Relaxed structures from a DFT study of the reaction SiH2CH3* → SiH2* + CH3* (decomposition of an adsorbed fragment; the group's CH3 moves to a surface Si atom that is bonded to its site, and its Si atom bonds to a surface Si atom that is bonded to its site) at neighbouring atoms of two dimers in one row (Si-SiH2CH3 and Si-H) on otherwise clean Si(001)-2×1

They can include metastable forms and reference structures, such as a clean host or a free molecule. Learned potentials proposed many of the starting structures, and made any amorphous part.

A slab (CH38Si113), relaxed in r2SCAN+rVV10 with the first 64 atoms held:
152
Lattice="15.3748 0 0 0 15.3748 0 0 0 25" pbc="T T F"
H 1.922 0.789 6
H 5.766 0.789 6
H 9.609 0.789 6
H 13.453 0.789 6
H 1.922 3.055 6
H 5.766 3.055 6
H 9.609 3.055 6
H 13.453 3.055 6
H 1.922 4.633 6
H 5.766 4.633 6
H 9.609 4.633 6
H 13.453 4.633 6
H 1.922 6.899 6
H 5.766 6.899 6
H 9.609 6.899 6
H 13.453 6.899 6
H 1.922 8.476 6
H 5.766 8.476 6
H 9.609 8.476 6
H 13.453 8.476 6
H 1.922 10.742 6
H 5.766 10.742 6
H 9.609 10.742 6
H 13.453 10.742 6
H 1.922 12.32 6
H 5.766 12.32 6
H 9.609 12.32 6
H 13.453 12.32 6
H 1.922 14.586 6
H 5.766 14.586 6
H 9.609 14.586 6
H 13.453 14.586 6
Si 1.922 1.922 6.968
Si 5.766 1.922 6.968
Si 9.609 1.922 6.968
Si 13.453 1.922 6.968
Si 1.922 5.766 6.968
Si 5.766 5.766 6.968
Si 9.609 5.766 6.968
Si 13.453 5.766 6.968
Si 1.922 9.609 6.968
Si 5.766 9.609 6.968
Si 9.609 9.609 6.968
Si 13.453 9.609 6.968
Si 1.922 13.453 6.968
Si 5.766 13.453 6.968
Si 9.609 13.453 6.968
Si 13.453 13.453 6.968
Si 0 1.922 8.327
Si 3.844 1.922 8.327
Si 7.687 1.922 8.327
Si 11.531 1.922 8.327
Si 0 5.766 8.327
Si 3.844 5.766 8.327
Si 7.687 5.766 8.327
Si 11.531 5.766 8.327
Si 0 9.609 8.327
Si 3.844 9.609 8.327
Si 7.687 9.609 8.327
Si 11.531 9.609 8.327
Si 0 13.453 8.327
Si 3.844 13.453 8.327
Si 7.687 13.453 8.327
Si 11.531 13.453 8.327
Si 3.897 0 9.674
Si 7.673 0 9.688
Si 11.576 0 9.696
Si 15.348 0 9.687
Si 3.866 3.844 9.685
Si 7.637 3.844 9.683
Si 11.559 3.842 9.676
Si 15.32 3.842 9.676
Si 3.901 7.687 9.678
Si 7.669 7.687 9.689
Si 11.567 7.687 9.698
Si 15.35 7.687 9.687
Si 3.865 11.531 9.686
Si 7.636 11.531 9.682
Si 11.558 11.533 9.677
Si 15.32 11.533 9.676
Si 1.946 0 10.936
Si 1.896 3.843 10.939
Si 9.6 3.849 10.934
Si 1.948 7.687 10.937
Si 1.895 11.531 10.94
Si 9.597 11.526 10.934
Si 9.624 0.001 10.979
Si 9.615 7.684 10.985
Si 5.782 -0.001 11.119
Si 13.471 0.001 11.149
Si 5.747 3.846 11.138
Si 13.438 3.835 11.129
Si 5.784 7.687 11.131
Si 13.467 7.686 11.142
Si 5.747 11.528 11.138
Si 13.438 11.54 11.128
Si 1.922 1.92 12.265
Si 9.64 1.947 12.276
Si 9.61 5.742 12.282
Si 1.925 5.766 12.266
Si 1.925 9.608 12.266
Si 9.607 9.629 12.276
Si 9.636 13.43 12.276
Si 1.921 13.455 12.264
Si 5.753 1.912 12.529
Si 5.763 5.768 12.545
Si 13.466 5.752 12.534
Si 5.761 9.606 12.544
Si 13.469 9.622 12.53
Si 5.75 13.461 12.531
Si 13.451 1.925 12.554
Si 13.452 13.451 12.553
Si 3.737 1.811 13.798
Si 11.423 1.879 13.81
Si 0.107 2.027 13.799
Si 7.787 1.973 13.761
Si 0.11 5.655 13.798
Si 7.801 5.721 13.778
Si 11.436 5.723 13.767
Si 3.74 5.878 13.8
Si 3.739 9.498 13.801
Si 7.8 9.637 13.776
Si 11.437 9.646 13.757
Si 0.11 9.719 13.799
Si 0.107 13.346 13.8
Si 7.783 13.411 13.767
Si 11.423 13.505 13.806
Si 3.734 13.565 13.8
Si 0.991 0 14.536
Si 8.756 0.004 14.525
Si 2.858 3.846 14.529
Si 0.987 7.687 14.533
Si 2.858 11.531 14.531
Si 8.406 7.681 14.904
Si 10.849 7.688 14.887
Si 10.795 3.821 14.959
Si 8.431 11.531 15.021
Si 10.822 11.554 14.954
Si 8.4 3.838 15.06
Si 10.957 0.003 15.188
Si 3.218 0.002 15.265
Si 0.638 3.841 15.252
Si 3.212 7.688 15.264
Si 0.635 11.532 15.257
H 7.877 11.553 16.405
H 6.57 3.777 16.728
C 7.66 3.794 16.789
Si 9.647 7.718 16.868
H 7.992 2.904 17.327
H 7.958 4.675 17.359
H 9.664 6.504 17.723
H 9.644 8.969 17.667
